Relaxed structures: Rh(001) on HfO2(111) (baddeleyite structure)

The metal film is strained to fit the substrate, and the learned potential PET-MAD placed it. DFT then relaxed the substrate's upper half and the film's two nearest planes, with the rest of the film rigid.

The substrate's slab alone (24 Hf and 48 O atoms), relaxed in r2SCAN+rVV10:
72
Lattice="-3.1012 6.7019 0 -11.432 -6.7019 0 0 0 26.2358" pbc="T T F"
O -8.126 -3.162 5.5
O -3.96 3.54 5.5
O -12.493 -3.838 5.762
O -10.419 -1.296 5.832
O -3.152 -1.296 5.832
O -8.328 2.864 5.762
O -13.886 -0.48 6.024
O -6.62 -0.48 6.024
Hf -8.47 -1.462 6.432
Hf -4.305 5.239 6.432
Hf -12.171 -1.871 6.505
Hf -4.905 -1.871 6.505
Hf -10.209 2.302 6.684
Hf -2.942 2.302 6.684
Hf -11.066 -5.134 6.77
Hf -6.9 1.568 6.77
O -8.803 0.674 7.08
O -1.537 0.674 7.08
O -9.015 -5.136 7.152
O -4.849 1.566 7.152
O -6.821 -2.614 7.614
O -2.656 4.088 7.614
O -11.138 -3.276 7.744
O -6.973 3.426 7.744
O -11.925 -0.916 8.302
O -4.659 -0.916 8.302
O -8.993 -1.581 8.471
O -4.828 5.121 8.471
O -11.001 -5.796 8.705
O -6.836 0.906 8.705
O -10.193 1.838 8.887
O -2.926 1.839 8.887
Hf -8.703 0.379 9.336
Hf -1.436 0.379 9.336
Hf -12.096 0.87 9.251
Hf -4.829 0.87 9.251
Hf -10.852 -2.291 9.484
Hf -6.686 4.411 9.484
Hf -7.456 -2.79 9.625
Hf -3.291 3.911 9.625
O -9.312 -3.764 9.939
O -5.147 2.938 9.939
O -12.709 -2.826 10.133
O -5.442 -2.826 10.133
O -10.56 -0.334 10.354
O -3.294 -0.334 10.354
O -7.629 -0.993 10.532
O -3.463 5.709 10.532
O -8.413 1.36 11.09
O -1.146 1.36 11.09
O -12.732 0.697 11.213
O -5.466 0.697 11.213
O -7.424 -3.472 11.7
O -10.731 -2.597 11.739
O -3.258 3.23 11.7
O -6.566 4.105 11.739
Hf -9.333 -4.225 12.145
Hf -12.633 -3.486 12.067
Hf -5.168 2.476 12.145
Hf -8.467 3.216 12.067
Hf -7.376 -0.042 12.323
Hf -0.109 -0.042 12.323
Hf -11.071 -0.458 12.393
Hf -3.804 -0.458 12.393
O -12.915 -1.44 12.806
O -5.648 -1.44 12.806
O -9.125 -0.623 13.001
O -1.858 -0.623 13.001
O -11.212 -4.779 13.073
O -7.047 1.923 13.073
O -11.415 1.24 13.326
O -4.149 1.24 13.326

The strained film alone (56 Rh atoms), relaxed in r2SCAN+rVV10:
56
Lattice="-3.1012 6.7019 0 -11.432 -6.7019 0 0 0 26.2358" pbc="T T F"
Rh -11.227 -5.891 15.306
Rh -7.739 -4.455 15.306
Rh -10.259 -3.498 15.306
Rh -12.778 -2.54 15.306
Rh -6.771 -2.062 15.306
Rh -9.29 -1.104 15.306
Rh -3.283 -0.625 15.306
Rh -11.809 -0.147 15.306
Rh -5.802 0.332 15.306
Rh -8.321 1.289 15.306
Rh -2.314 1.768 15.306
Rh -4.834 2.726 15.306
Rh -7.353 3.683 15.306
Rh -3.865 5.119 15.306
Rh -9.486 -5.174 17.174
Rh -12.005 -4.216 17.174
Rh -8.517 -2.78 17.174
Rh -11.036 -1.823 17.174
Rh -5.029 -1.344 17.174
Rh -13.556 -0.865 17.174
Rh -7.549 -0.387 17.174
Rh -1.542 0.092 17.174
Rh -10.068 0.571 17.174
Rh -4.061 1.05 17.174
Rh -6.58 2.007 17.174
Rh -9.099 2.964 17.174
Rh -3.092 3.443 17.174
Rh -5.611 4.401 17.174
Rh -11.231 -5.891 19.095
Rh -7.743 -4.455 19.095
Rh -10.262 -3.498 19.095
Rh -12.781 -2.54 19.095
Rh -6.774 -2.062 19.095
Rh -9.294 -1.104 19.095
Rh -3.287 -0.626 19.095
Rh -11.813 -0.147 19.095
Rh -5.806 0.332 19.095
Rh -8.325 1.289 19.095
Rh -2.318 1.768 19.095
Rh -4.837 2.726 19.095
Rh -7.356 3.683 19.095
Rh -3.869 5.119 19.095
Rh -9.487 -5.173 20.989
Rh -12.006 -4.216 20.989
Rh -8.518 -2.78 20.989
Rh -11.038 -1.822 20.989
Rh -5.031 -1.344 20.989
Rh -13.557 -0.865 20.989
Rh -7.55 -0.386 20.989
Rh -1.543 0.093 20.989
Rh -10.069 0.571 20.989
Rh -4.062 1.05 20.989
Rh -6.581 2.007 20.989
Rh -9.1 2.965 20.989
Rh -3.093 3.443 20.989
Rh -5.613 4.401 20.989
